Relaxed structures: amorphous SiO2/HfO2 with an oxide layer of 50% In and 50% W

Each slab has the added oxide between SiO2 below and HfO2 above. Learned potentials melted, quenched and relaxed it. DFT then relaxed only its middle, for up to 12 steps.

A slab (Hf24In4O114Si24W4), relaxed in r2SCAN:
170
Lattice="10.5 0 0 0 10.5 0 0 0 30" pbc="T T F"
O 0.493 5.216 5.171
O 2.573 7.153 5.359
O 10.473 7.84 5.614
O 10.097 2.412 5.774
Si 1.056 6.641 5.796
O 5.292 7.533 5.878
O 3.752 9.564 5.911
O 7.954 8.522 6.024
Si 0.107 3.94 6.163
O 7.368 5.939 6.238
Si 3.743 7.962 6.211
O 5.491 1.182 6.377
Si 6.806 7.455 6.494
O 10.063 10.273 6.501
O 2.925 1.389 6.65
Si 9.496 8.738 6.566
Si 4.159 0.345 6.803
O 8.011 1.134 6.911
Si 9.605 1.288 6.882
O 1.523 3.655 6.867
O 6.892 3.44 7.031
O 9.396 4.462 7.1
Si 6.64 1.864 7.308
Si 7.82 4.749 7.264
O 1.114 6.364 7.388
Si 2.595 2.684 7.54
O 3.295 7.754 7.775
O 3.906 3.559 7.859
O 6.683 7.696 8.106
O 9.544 8.254 8.127
O 5.128 5.672 8.327
O 4.412 10.347 8.339
O 10.08 1.79 8.376
Si 2.109 6.927 8.52
O 7.615 5.301 8.782
O 6.284 1.548 8.874
O 2.072 2.208 8.976
Si 4.027 4.717 8.98
Si 6.416 6.373 8.99
O 2.705 5.602 9.259
Si 0.706 1.353 9.434
Si 5.356 0.393 9.541
Si 10.419 8.687 9.462
O 0.543 10.22 9.494
O 1.27 7.79 9.569
O 6.238 9.679 10.126
O 4.612 4.235 10.43
O 6.251 6.959 10.471
O 9.421 8.27 10.649
O 4.42 1.02 10.698
O 0.35 1.947 10.892
Si 6.153 8.433 11.157
O 4.69 8.462 11.838
Si 4.861 4.336 12.037
O 8.049 1.001 12.118
Si 8.85 7.905 12.13
Si 4.088 1.439 12.218
O 7.357 8.563 12.232
Si 1.067 2.369 12.26
O 2.493 1.67 12.395
O 1.221 3.977 12.367
O 8.598 6.303 12.388
O 6.212 5.061 12.513
O 4.876 2.8 12.596
O 3.603 5.144 12.675
O 8.361 3.705 12.797
O 9.917 8.528 13.146
Si 4.006 9.141 13.124
O 4.479 0.213 13.198
Si 7.693 5.214 13.198
O 2.427 8.97 13.159
W 8.647 2.005 13.34
Si 2.153 4.917 13.308
O 0.012 1.868 13.443
O 1.414 6.241 13.809
Hf 0.955 8.098 14.301
O 4.732 8.421 14.435
O 2.332 4.035 14.705
O 7.752 1.636 14.823
O 7.732 5.339 14.768
O 10.226 7.989 15.825
O 2.373 8.81 15.854
O 10.206 4.396 16.006
W 4.124 8.695 16.154
W 1.447 4.388 16.277
O 5.285 5.111 16.276
O 4.901 2.421 16.37
In 6.568 1.09 16.573
In 8.314 5.084 16.738
O 4.94 10.152 16.784
O 2.018 5.914 17.002
O 4.432 7.337 17.131
O 1.853 2.994 17.227
O 7.862 10.086 17.216
O 7.192 3.244 17.288
W 5.262 3.844 17.392
Hf 9.472 8.694 17.475
O 8.142 6.949 17.563
O 0.532 9.809 17.943
O 3.833 4.154 18.569
O 0.199 7.438 18.836
O 5.937 1.592 18.913
O 8.886 4.458 18.865
Hf 1.986 6.579 19.046
O 3.266 1.238 19.051
O 6.186 4.757 19.059
O 2.854 8.425 19.138
O 0.763 1.546 19.216
O 1.12 4.721 19.197
O 5.811 8.351 19.237
In 7.039 10.09 19.22
Hf 1.898 10.243 19.291
Hf 2.176 2.973 19.421
In 7.259 6.784 19.429
Hf 7.518 3.012 19.506
O 8.439 1.179 19.574
O 8.594 8.774 19.573
O 3.551 6.334 20.383
Hf 4.665 1.254 20.625
Hf 4.811 4.759 20.644
Hf 10.047 4.797 20.558
Hf 4.448 8.281 20.63
Hf 10.012 1.471 20.718
Hf 10.039 8.039 20.685
O 8.825 6.421 20.843
O 3.588 3.074 20.901
O 0.561 10 20.95
O 3.471 10.079 20.919
O 8.871 3.179 21.029
O 0.888 3.082 21.144
O 6.143 3.058 21.086
O 0.951 6.549 21.076
O 5.982 6.487 21.142
O 6.051 10.2 21.108
O 4.928 1.3 22.769
O 10.178 1.298 22.765
O 4.928 4.804 22.772
O 10.18 4.799 22.761
O 4.927 8.3 22.772
O 10.177 8.298 22.762
O 2.208 1.297 22.969
O 7.457 1.297 22.956
O 2.209 4.796 22.966
O 7.458 4.797 22.957
O 2.208 8.299 22.967
O 7.455 8.295 22.964
Hf 6.343 3.046 23.247
Hf 1.095 6.547 23.247
Hf 6.343 10.047 23.249
Hf 1.095 3.046 23.251
Hf 6.341 6.544 23.255
Hf 1.094 10.046 23.25
Hf 8.929 1.295 24.348
Hf 8.931 4.794 24.346
Hf 8.932 8.293 24.348
Hf 3.682 1.297 24.357
Hf 3.68 4.797 24.358
Hf 3.68 8.297 24.359
O 10.226 3.049 24.721
O 4.978 3.05 24.724
O 4.978 6.548 24.733
O 10.227 6.544 24.719
O 4.979 10.049 24.728
O 10.227 10.043 24.722
O 2.535 3.047 24.783
O 7.784 3.044 24.77
O 2.535 6.547 24.778
O 7.785 6.543 24.776
O 2.536 10.047 24.782
O 7.786 10.048 24.771

A slab (Hf24In4O114Si24W4), relaxed in r2SCAN:
170
Lattice="10.5 0 0 0 10.5 0 0 0 30" pbc="T T F"
O 1.396 0.926 5.289
O 4.021 1.155 5.331
O 2.792 8.955 5.336
O 6.609 2.054 5.485
O 0.823 3.657 5.595
Si 2.76 0.124 5.75
O 9.337 1.757 5.737
O 4.261 6.503 5.786
O 4.731 3.863 5.859
Si 0.438 2.083 5.979
Si 5.057 2.26 6.017
O 1.676 6.366 6.184
Si 2.963 7.455 6.167
O 9.622 5.495 6.396
Si 7.914 2.068 6.49
Si 0.707 5.04 6.533
Si 5.08 5.308 6.584
O 6.716 5.609 6.597
O 8.079 3.522 7.194
Si 8.201 5.135 7.166
O 9.467 8.99 7.266
O 2.84 0.066 7.369
O 0.707 1.94 7.561
O 5.08 1.998 7.63
O 3.342 8.028 7.644
O 7.493 1.018 7.68
O 5.368 9.921 7.943
O 1.086 4.467 8.045
O 4.499 5.243 8.114
Si 3.788 9.513 8.137
Si 6.01 0.874 8.359
O 8.447 5.785 8.623
Si 0.792 3.009 8.764
Si 9.753 9.113 8.758
O 0.578 9.983 9.247
O 10.153 7.635 9.53
O 9.899 2.95 9.577
Si 4.383 5.841 9.648
O 3.276 9.718 9.687
O 2.023 2.798 9.798
Si 9.234 6.411 9.846
O 5.573 6.969 9.79
O 8.506 9.642 9.753
O 6.32 0.806 9.942
O 2.92 6.497 9.978
Si 1.759 9.894 10.296
Si 7.404 10.309 10.683
O 9.924 5.265 10.798
O 8.018 6.858 10.924
Si 9.827 3.629 11.031
Si 6.473 7.465 11.025
O 4.62 4.947 11.071
O 1.667 0.685 11.276
Si 1.838 2.28 11.323
O 1.598 8.593 11.279
O 6.472 9.038 11.267
Si 2.433 7.214 11.35
O 8.413 3.415 11.741
O 8.036 0.608 11.926
O 0.54 3.056 11.932
O 3.894 7.806 12.003
O 3.083 2.671 12.261
O 1.778 6.243 12.422
O 6.133 6.579 12.403
O 5.532 1.682 12.491
In 8.014 5.358 12.533
Si 5.19 5.176 12.605
O 6.359 4.134 13.014
O 3.51 0.254 13.143
Hf 7.366 2.013 13.097
Si 4.109 1.808 13.153
W 4.016 9.032 13.368
O 9.536 5.461 13.793
O 4.293 5.414 13.937
In 0.796 6.603 14.131
O 5.536 9.002 14.129
O 8.868 2.922 14.392
O 4.144 2.379 14.646
O 2.915 8.455 14.624
O 7.117 0.913 14.747
O 10.485 8.349 14.857
W 9.062 4.334 15.453
O 7.466 5.034 15.57
Si 4.054 5.529 15.582
O 2.47 5.954 15.675
O 7.999 7.683 15.672
O 0.043 5.492 15.926
Si 9.378 8.421 16.018
O 4.889 6.799 16.246
O 3.48 0.463 16.348
O 1.889 2.723 16.329
W 3.52 2.266 16.465
O 4.396 4.192 16.471
In 3.846 8.853 16.52
Hf 7.019 0.387 16.58
O 8.896 9.873 16.75
In 6.884 6.669 17.035
O 9.231 3.606 17.104
O 5.735 9.381 17.141
O 6.188 2.052 17.218
Hf 1.211 6.358 17.293
O 10.075 7.805 17.402
O 2.25 8.131 17.578
O 3.84 2.387 18.328
O 7.052 5.026 18.3
O 2.985 5.66 18.474
Hf 5.705 3.424 18.624
O 0.238 5.375 18.729
O 7.42 0.093 18.792
O 7.48 7.989 18.777
Hf 9.15 9.248 18.84
O 0.454 10.418 18.858
O 3.791 9.97 19.045
Hf 8.922 4.193 19.08
Hf 5.781 9.051 19.222
Hf 1.902 9.057 19.366
O 7.426 2.935 19.515
O 4.775 7.388 19.697
O 9.738 2.572 19.92
O 10.457 8.088 19.912
W 3.606 5.971 20.098
Hf 3.701 1.156 20.308
O 5.434 2.112 20.321
O 4.918 4.75 20.314
O 2.111 2.237 20.372
Hf 0.445 1.206 20.473
Hf 7.33 1.186 20.488
O 2.284 7.421 20.472
Hf 0.417 6.266 20.553
O 9.061 10.398 20.806
O 2.129 5.04 20.926
O 9.239 5.159 20.855
O 5.831 10.16 20.885
O 2.109 10.252 20.978
O 0.376 0.956 22.561
O 3.886 0.956 22.563
O 7.375 0.957 22.564
O 0.38 6.207 22.561
O 3.884 6.205 22.562
O 7.378 6.207 22.562
O 0.38 3.676 22.75
O 3.882 3.675 22.752
O 7.384 3.677 22.754
O 0.376 8.928 22.764
O 3.88 8.927 22.761
O 7.374 8.926 22.763
Hf 2.132 4.79 23.039
Hf 5.633 4.793 23.039
Hf 9.132 4.791 23.04
Hf 2.128 10.038 23.045
Hf 9.124 10.04 23.047
Hf 5.628 10.043 23.05
Hf 0.378 2.204 24.144
Hf 3.88 2.204 24.146
Hf 7.38 2.205 24.148
Hf 0.377 7.45 24.151
Hf 3.878 7.451 24.15
Hf 7.375 7.451 24.151
O 2.128 0.904 24.517
O 5.629 0.908 24.527
O 9.125 0.905 24.52
O 2.128 6.151 24.517
O 5.629 6.153 24.521
O 9.128 6.153 24.519
O 2.129 3.346 24.564
O 9.133 3.349 24.57
O 5.631 3.351 24.565
O 2.128 8.594 24.573
O 5.625 8.598 24.579
O 9.124 8.595 24.575

A slab (Hf24In4O114Si24W4), relaxed in r2SCAN:
170
Lattice="10.5 0 0 0 10.5 0 0 0 30" pbc="T T F"
O 1.267 0.123 5.295
O 0.49 7.967 5.399
O 6.557 0.323 5.489
O 2.345 2.781 5.467
O 9.202 10.196 5.536
O 3.813 0.568 5.607
O 9.549 5.747 5.787
Si 2.338 1.19 5.924
O 5.148 8.707 5.896
Si 0.176 9.542 5.867
O 1.743 5.409 5.952
O 7.135 4.186 6.113
O 4.388 4.452 6.18
Si 0.481 6.482 6.185
O 7.004 6.656 6.208
Si 5.132 10.328 6.152
Si 2.765 4.144 6.322
Si 7.849 10.387 6.42
Si 8.097 5.47 6.488
Si 6.256 7.944 6.827
Si 5.749 4.013 7.003
O 7.51 8.94 7.091
O 1.971 1.234 7.508
O 0.181 9.492 7.481
O 5.652 2.505 7.557
O 7.8 0.941 7.682
O 5.297 0.058 7.778
O 0.517 6.892 7.759
O 2.685 3.723 7.892
O 8.501 5.274 8.064
O 5.387 7.601 8.158
Si 6.307 1.23 8.329
O 5.978 4.854 8.394
Si 0.326 8.301 8.549
Si 2.272 2.344 8.637
Si 7.325 5.187 9.239
O 1.772 8.576 9.253
O 9.541 8.204 9.539
O 3.569 2.055 9.583
O 0.993 2.497 9.578
Si 5.779 7.734 9.718
O 6.097 1.379 9.976
O 6.853 8.946 9.954
O 6.763 6.455 10.088
O 7.896 4.105 10.314
O 4.299 7.96 10.353
Si 2.669 8.028 10.487
Si 8.433 8.921 10.493
O 8.844 10.474 10.646
O 2.16 6.496 10.696
Si 4.593 1.682 10.759
Si 0.996 2.605 11.196
O 4.088 0.313 11.436
O 9.915 2.76 11.538
O 1.849 3.946 11.605
Si 8.646 3.751 11.715
O 2.278 9.028 11.71
In 7.519 0.88 11.821
O 1.631 1.248 11.809
O 4.901 2.737 11.913
O 8.332 8.184 11.946
Si 2.209 5.496 11.961
Si 2.671 0.025 12.22
O 9.095 5.099 12.455
O 7.601 2.81 12.594
O 3.724 5.652 12.553
O 5.829 7.52 12.618
O 1.079 6.042 12.989
Si 7.148 8.424 13.062
O 6.763 10.006 13.076
Si 4.912 6.419 13.378
Si 10.23 5.375 13.613
In 5.74 3.333 13.659
O 2.81 0.015 13.797
O 5.855 5.294 14.016
O 0.152 3.944 14.218
O 4.095 7.3 14.516
O 7.599 7.942 14.527
O 9.582 6.359 14.693
O 2.96 2.548 15.363
O 6.227 2.75 15.573
Hf 2.568 0.659 15.664
O 0.63 1.488 15.825
Hf 1.203 3.485 15.794
O 2.002 5.602 15.771
W 2.826 7.175 15.843
O 1.786 8.57 15.77
W 8.217 6.749 15.989
O 7.176 0.277 16.381
O 8.168 5.098 16.613
O 4.21 10.336 16.631
O 6.605 7.272 16.722
W 6.946 1.941 16.997
O 8.751 2.238 16.996
In 5.997 9.191 16.985
O 9.274 7.639 17.129
O 3.754 7.307 17.337
O 0.187 4.104 17.355
O 4.189 4.092 17.443
O 2.071 0.735 17.726
In 10.434 0.919 17.741
O 5.627 1.419 18.231
Hf 9.103 4.054 18.503
Hf 3.789 0.324 18.659
O 7.261 3.069 18.685
O 4.976 9.123 18.814
O 7.418 9.288 18.808
O 2.262 2.988 18.93
W 3.606 4.269 19.031
O 10.215 9.738 19.037
O 2.427 5.861 19.077
Hf 8.878 8.018 19.147
O 8.195 6.009 19.156
O 2.583 9.196 19.182
O 9.987 2.198 19.336
O 4.956 5.73 19.454
Hf 3.808 7.524 19.498
O 4.633 3.288 20.151
O 10.294 4.495 20.181
Hf 6.36 2.296 20.422
O 10.445 7.594 20.372
O 4.902 0.597 20.486
Hf 1.028 2.657 20.501
Hf 6.643 6.032 20.523
Hf 1.125 9.368 20.456
Hf 6.252 9.532 20.51
Hf 1.07 5.931 20.621
O 1.816 0.776 20.849
O 5.231 7.744 20.873
O 7.485 0.698 21.005
O 7.271 4.166 21.037
O 7.737 7.82 20.973
O 2.268 4.27 21.102
O 2.386 7.635 21.058
O 1.108 2.472 22.665
O 6.354 2.478 22.67
O 1.099 5.976 22.669
O 6.351 5.972 22.655
O 1.101 9.466 22.671
O 6.354 9.467 22.664
O 3.632 2.47 22.864
O 8.88 2.474 22.858
O 3.625 5.972 22.857
O 8.878 5.974 22.868
O 3.629 9.47 22.858
O 8.879 9.475 22.871
Hf 2.516 0.72 23.15
Hf 2.515 4.221 23.148
Hf 7.764 4.225 23.149
Hf 7.766 7.723 23.149
Hf 7.767 0.724 23.154
Hf 2.511 7.721 23.152
Hf 10.351 2.474 24.247
Hf 5.102 5.971 24.24
Hf 5.1 9.469 24.246
Hf 5.1 2.471 24.253
Hf 10.349 5.973 24.256
Hf 10.352 9.473 24.258
O 1.145 0.723 24.62
O 6.393 0.721 24.622
O 1.144 4.225 24.62
O 6.394 4.228 24.621
O 1.143 7.724 24.63
O 6.393 7.718 24.616
O 3.954 0.719 24.677
O 9.205 0.73 24.682
O 3.953 4.223 24.674
O 9.202 4.222 24.677
O 3.953 7.721 24.673
O 9.201 7.724 24.683

A slab (Hf24In4O114Si24W4), relaxed in r2SCAN:
170
Lattice="10.5 0 0 0 10.5 0 0 0 30" pbc="T T F"
O 7.506 3.908 5.122
O 5.923 6.235 5.312
O 10.264 2.8 5.399
Si 8.931 3.667 5.908
Si 6.281 4.722 5.883
O 3.517 6.931 5.941
O 1.143 0.468 6.03
O 2.437 2.69 6.036
O 4.933 3.802 5.955
O 5.306 8.948 5.954
O 4.754 1.205 6.247
O 9.44 5.187 6.218
Si 5.055 7.336 6.177
Si 0.943 2.064 6.315
O 1.452 8.335 6.436
Si 3.985 2.627 6.584
O 1.377 5.684 6.761
Si 2.263 7.018 6.944
Si 4.836 10.209 6.912
Si 1.723 9.815 7.014
O 8.547 2.899 7.291
O 3.308 9.922 7.34
O 6.855 5.044 7.372
Si 10.419 5.594 7.439
O 5.298 7.05 7.765
O 0.447 2.175 7.884
O 3.798 2.827 8.189
O 10.167 6.987 8.216
O 5.816 10.239 8.218
Si 6.586 6.3 8.357
O 7.691 7.498 8.422
O 1.031 9.946 8.436
Si 9.658 3 8.47
O 2.628 7.058 8.524
O 10.247 4.505 8.622
Si 9.054 7.549 9.281
O 9.43 9.099 9.578
Si 5.887 0.124 9.816
Si 4.144 2.59 9.756
O 8.94 2.564 9.831
O 6.319 5.726 9.818
Si 0.453 9.539 9.834
O 5.484 1.691 9.878
Si 2.203 6.97 10.067
O 4.465 3.981 10.502
O 1.414 5.66 10.477
O 1.29 8.299 10.478
O 2.92 1.847 10.555
O 8.916 6.726 10.642
O 4.715 9.811 10.6
O 0.661 0.401 10.693
O 7.242 10.418 10.73
O 3.567 7.008 10.924
Si 5.788 4.781 10.992
Si 8.397 3.021 11.286
O 6.95 3.704 11.341
Si 1.925 1.004 11.492
In 10.377 5.919 11.74
O 9.461 4.013 12.001
Si 8.144 0.086 12.114
Si 4.223 9.73 12.134
O 2.608 10.099 12.119
O 8.526 1.691 12.217
O 5.408 5.724 12.257
O 9.451 9.671 12.285
Si 4.195 6.788 12.39
O 1.342 1.669 12.825
O 4.61 8.311 12.774
O 4.846 0.363 13.107
O 0.738 7.366 13.252
In 0.652 9.44 13.345
O 0.95 4.909 13.419
In 0.084 3.062 13.478
O 7.316 10.32 13.479
O 3.184 6.311 13.55
Si 1.651 6.23 14.04
Si 5.935 0.004 14.268
O 4.512 3.247 14.722
O 5.555 9.185 15.129
O 1.348 9.949 15.126
O 9.674 3.06 15.275
O 5.959 1.087 15.504
O 1.524 6.28 15.627
O 5.452 5.652 15.946
W 4.578 2.55 16.276
O 8.292 5.212 16.341
O 3.73 0.889 16.588
W 9.244 3.882 16.831
Hf 5.374 9.965 16.918
Hf 1.826 10.214 16.964
O 3.264 3.493 17.17
O 1.354 1.814 17.253
O 0.415 4.405 17.34
O 5.934 2.93 17.427
W 5.218 6.312 17.487
O 3.602 9.128 17.534
O 8.428 2.379 17.555
Hf 1.439 6.282 17.572
O 6.076 7.912 17.611
O 1.162 8.218 17.609
O 7.29 10.074 17.644
O 3.45 6.485 17.752
O 10.425 10.312 17.859
Hf 8.708 0.564 18.438
W 1.876 2.945 18.544
O 5.85 5.178 18.761
O 8.698 4.436 18.909
O 1.998 4.796 19.101
Hf 6.939 3.29 19.216
O 1.975 10.201 19.225
O 5.305 10.215 19.176
O 10.459 6.729 19.422
Hf 0.312 8.813 19.423
O 3.085 2.077 19.506
Hf 6.945 8.734 19.616
Hf 3.637 8.997 19.571
O 8.877 9.3 19.582
O 0.63 2.309 19.806
O 7.527 1.458 19.866
O 5.046 7.677 20.07
O 7.591 7.006 20.311
O 2.159 7.745 20.264
O 5.416 2.768 20.353
Hf 9.003 5.6 20.493
Hf 1.774 0.903 20.85
Hf 5.633 0.902 20.835
In 5.594 5.837 20.841
Hf 1.923 5.86 20.852
O 7.28 4.53 21.145
O 0.451 9.983 21.214
O 3.681 10.369 21.22
O 0.235 4.867 21.331
O 3.674 5.043 21.288
O 6.865 9.809 21.289
O 1.958 0.785 22.949
O 5.459 0.789 22.949
O 1.957 6.032 22.933
O 5.455 6.037 22.933
O 8.961 6.033 22.936
O 8.959 0.784 22.951
O 1.958 3.503 23.134
O 5.46 3.508 23.136
O 8.962 3.503 23.132
O 1.957 8.758 23.141
O 5.459 8.761 23.144
O 8.957 8.757 23.14
Hf 0.21 4.62 23.415
Hf 3.708 4.619 23.415
Hf 7.211 4.619 23.413
Hf 0.208 9.872 23.432
Hf 3.708 9.872 23.431
Hf 7.209 9.873 23.434
Hf 1.959 2.035 24.532
Hf 5.46 2.037 24.531
Hf 8.961 2.037 24.531
Hf 1.957 7.278 24.522
Hf 5.457 7.279 24.522
Hf 8.958 7.281 24.524
O 0.211 0.738 24.908
O 3.709 0.737 24.907
O 7.209 0.74 24.908
O 0.208 3.182 24.95
O 3.707 3.18 24.948
O 7.212 3.182 24.946
O 0.211 5.983 24.892
O 3.706 5.982 24.89
O 7.206 5.985 24.886
O 0.206 8.425 24.954
O 3.706 8.423 24.952
O 7.209 8.425 24.955

A slab (Hf24In4O114Si24W4), relaxed in r2SCAN:
170
Lattice="10.5 0 0 0 10.5 0 0 0 30" pbc="T T F"
O 0.204 5.249 5.386
O 2.096 7.242 5.52
O 9.776 2.42 5.641
O 10 7.893 5.742
O 7.37 8.236 5.725
O 7.091 1.838 5.787
O 4.869 7.239 5.856
O 8.949 10.359 5.85
Si 0.604 6.722 6.007
Si 10.411 3.842 6.223
Si 8.625 1.405 6.273
Si 8.78 8.806 6.323
O 4.255 3.054 6.391
Si 3.409 7.758 6.364
O 3.461 9.398 6.389
Si 6.324 7.329 6.577
Si 5.748 2.313 6.674
O 1.421 3.504 6.806
O 7.015 5.874 6.766
O 9.135 4.276 7.136
O 5.224 0.851 7.195
Si 2.862 2.906 7.313
Si 3.783 0.12 7.42
O 2.651 1.291 7.382
O 6.499 3.457 7.546
Si 7.624 4.631 7.59
O 0.657 6.54 7.624
O 3.221 7.095 7.842
O 8.755 1.414 7.916
O 6.136 8.044 8.041
O 8.639 8.682 7.972
Si 1.826 6.92 8.666
O 3.176 3.6 8.771
Si 7.291 8.768 8.931
O 3.758 9.966 8.881
O 7.843 4.937 9.154
O 7.026 10.352 9.179
Si 7.98 1.203 9.314
O 1.662 5.601 9.605
O 1.921 8.21 9.65
O 7.071 2.47 9.727
Si 2.728 4.489 10.058
Si 3.207 9.11 10.136
O 7.63 7.876 10.231
O 9.213 1.131 10.356
Si 7.42 3.941 10.387
O 3.948 5.413 10.565
O 4.548 8.431 10.797
O 6.264 4.716 11.191
O 2.256 3.559 11.308
O 2.6 9.911 11.403
O 8.433 3.582 11.598
Si 8.089 8.273 11.715
O 8.961 9.597 11.747
Si 9.497 0.611 11.85
Si 4.914 5.242 11.843
O 0.544 0.565 12.249
O 6.394 1.963 12.235
Si 5.129 8.216 12.315
O 6.707 8.693 12.472
O 5.085 6.649 12.614
O 8.951 7.178 12.551
Si 1.538 9.869 12.619
Si 7.747 2.667 12.806
Si 2.926 3.271 12.781
O 0.759 8.435 12.777
O 4.241 4.22 12.893
O 8.815 1.447 13.031
O 3.336 1.749 13.014
In 5.078 0.763 13.096
O 4.444 9.269 13.339
Si 10.047 7.769 13.628
O 1.863 3.709 13.966
O 7.485 3.512 14.108
O 2.121 10.081 14.132
O 9.152 8.967 14.43
O 6.602 0.188 14.564
O 0.009 6.823 14.816
O 6.588 7.656 14.959
O 3.325 7.458 15.062
W 7.432 9.118 15.072
W 3.151 9.122 15.373
O 10.208 3.766 15.629
W 1.447 3.985 15.769
O 3.428 4.688 15.771
In 8.092 3.977 15.941
O 6.079 4.965 16.071
O 4.644 9.85 16.074
O 4.733 2.401 16.316
In 6.041 0.837 16.603
O 1.908 2.611 16.776
W 4.748 4.108 16.799
O 2.058 9.172 16.796
O 7.563 9.443 16.823
O 1.373 5.482 16.878
In 10.204 6.853 16.854
O 7.526 2.239 16.974
O 8.472 5.737 16.956
O 3.603 4.251 18.389
O 6.07 4.119 18.52
O 3.446 0.506 18.63
O 0.868 7.438 18.572
O 8.834 7.651 18.564
O 0.949 0.51 18.733
O 6.156 0.473 18.668
O 3.413 7.49 18.7
O 8.678 0.475 18.82
O 8.647 3.949 18.823
O 6.294 7.495 18.781
Hf 2.153 2.158 18.941
Hf 7.618 5.828 18.872
Hf 2.312 9.293 18.908
O 1.076 3.977 18.96
Hf 2.225 5.801 18.997
Hf 7.63 2.217 19.052
Hf 7.56 9.242 19.063
Hf 4.813 0.538 20.209
Hf 4.908 4.078 20.234
Hf 4.862 7.5 20.205
Hf 10.129 0.48 20.264
O 3.73 2.371 20.268
Hf 10.095 3.999 20.282
Hf 10.143 7.551 20.256
O 9.009 5.838 20.37
O 3.763 9.277 20.413
O 3.72 5.722 20.456
O 9.051 2.233 20.559
O 6.264 2.292 20.627
O 1.058 9.199 20.608
O 8.976 9.212 20.562
O 1.054 2.163 20.698
O 6.297 5.689 20.65
O 1.041 5.873 20.68
O 6.269 9.309 20.669
O 10.396 0.509 22.349
O 10.396 4.008 22.347
O 5.145 7.507 22.348
O 10.394 7.514 22.348
O 5.145 0.508 22.35
O 5.145 4.009 22.352
O 2.424 0.513 22.544
O 7.674 0.506 22.549
O 2.424 4.012 22.545
O 7.672 4.005 22.545
O 2.423 7.514 22.541
O 7.673 7.51 22.547
Hf 1.31 2.262 22.832
Hf 6.558 2.256 22.835
Hf 1.309 5.763 22.829
Hf 6.559 5.757 22.834
Hf 1.306 9.263 22.83
Hf 6.559 9.258 22.835
Hf 3.893 0.509 23.935
Hf 9.146 0.507 23.937
Hf 3.895 4.01 23.937
Hf 9.146 4.007 23.932
Hf 3.893 7.511 23.932
Hf 9.146 7.51 23.935
O 5.19 2.258 24.309
O 10.441 2.261 24.305
O 5.191 5.762 24.308
O 10.442 5.762 24.302
O 5.184 9.258 24.302
O 10.437 9.263 24.304
O 2.748 2.262 24.361
O 7.999 2.258 24.362
O 2.749 5.763 24.356
O 8.001 5.757 24.357
O 2.742 9.262 24.36
O 7.994 9.259 24.368
